Relaxed crystal structures

PdBi (Pm-3m), relaxed in r2SCAN:
{"group": "Pm-3m", "cell": {"a": 3.484}, "sites": [["Pd", "1a", 0, 0, 0], ["Bi", "1b", 0.5, 0.5, 0.5]]}

PdBi (P63/mmc), relaxed in r2SCAN:
{"group": "P6_3/mmc", "cell": {"a": 4.302, "c": 11.285}, "sites": [["Pd", "4f", "1/3", "2/3", 0.123], ["Bi", "2a", 0, 0, 0], ["Bi", "2d", "1/3", "2/3", 0.75]]}

PdBi (R3), relaxed in r2SCAN:
{"group": "R3", "cell": {"a": 7.341, "c": 11.282}, "sites": [["Pd", "3a", 0, 0, 0.165], ["Pd", "9b", 0.7411, 0.8856, 0.5246], ["Bi", "3a", 0, 0, 0.7392], ["Bi", "9b", 0.3354, 0.1547, 0.3319]]}

PdBi (P213), relaxed in PBE:
{"group": "P2_13", "cell": {"a": 5.61}, "sites": [["Pd", "4a", 0.1619, 0.1619, 0.1619], ["Bi", "4a", 0.8401, 0.8401, 0.8401]]}

PdBi (R-3m), relaxed in PBE:
{"group": "R-3m", "cell": {"a": 3.858, "c": 22.967}, "sites": [["Pd", "6c", 0, 0, 0.3692], ["Bi", "6c", 0, 0, 0.228]]}

PdBi (I41/a), relaxed in r2SCAN:
{"group": "I4_1/a", "origin": 2, "cell": {"a": 11.039, "c": 5.642}, "sites": [["Pd", "16f", 0.1027, 0.9363, 0.6326], ["Bi", "16f", 0.078, 0.8858, 0.1335]]}

PdBi (P6/mmm), relaxed in PBE:
{"group": "P6/mmm", "cell": {"a": 5.891, "c": 4.754}, "sites": [["Pd", "3f", 0.5, 0, 0], ["Bi", "1a", 0, 0, 0], ["Bi", "2d", "1/3", "2/3", 0.5]]}

PdBi (C2/m), relaxed in r2SCAN:
{"group": "C2/m", "cell": {"a": 14.408, "b": 4.408, "c": 5.753, "beta": 101.47}, "sites": [["Pd", "2a", 0, 0, 0], ["Pd", "2c", 0, 0, 0.5], ["Pd", "4i", 0.2372, 0, 0.3386], ["Bi", "4i", 0.1736, 0, 0.8248], ["Bi", "4i", 0.4166, 0, 0.6999]]}

PdBi (I41/amd), relaxed in r2SCAN:
{"group": "I4_1/amd", "origin": 2, "cell": {"a": 4.014, "c": 21.472}, "sites": [["Pd", "8e", 0, 0.25, 0.0452], ["Bi", "8e", 0, 0.25, 0.1786]]}

PdBi (P-43m), relaxed in r2SCAN:
{"group": "P-43m", "cell": {"a": 5.628}, "sites": [["Pd", "4e", 0.2005, 0.2005, 0.2005], ["Bi", "4e", 0.7152, 0.7152, 0.7152]]}

PdBi (P21/c), relaxed in r2SCAN:
{"group": "P2_1/c", "cell": {"a": 5.576, "b": 6.466, "c": 5.044, "beta": 103.14}, "sites": [["Pd", "4e", 0.1845, 0.1319, 0.1711], ["Bi", "4e", 0.2816, 0.5555, 0.202]]}

PdBi (R3m), relaxed in r2SCAN:
{"group": "R3m", "cell": {"a": 11.724, "c": 3.579}, "sites": [["Pd", "9b", 0.918, 0.082, 0.483], ["Bi", "9b", 0.1194, 0.8806, -0.0034]]}
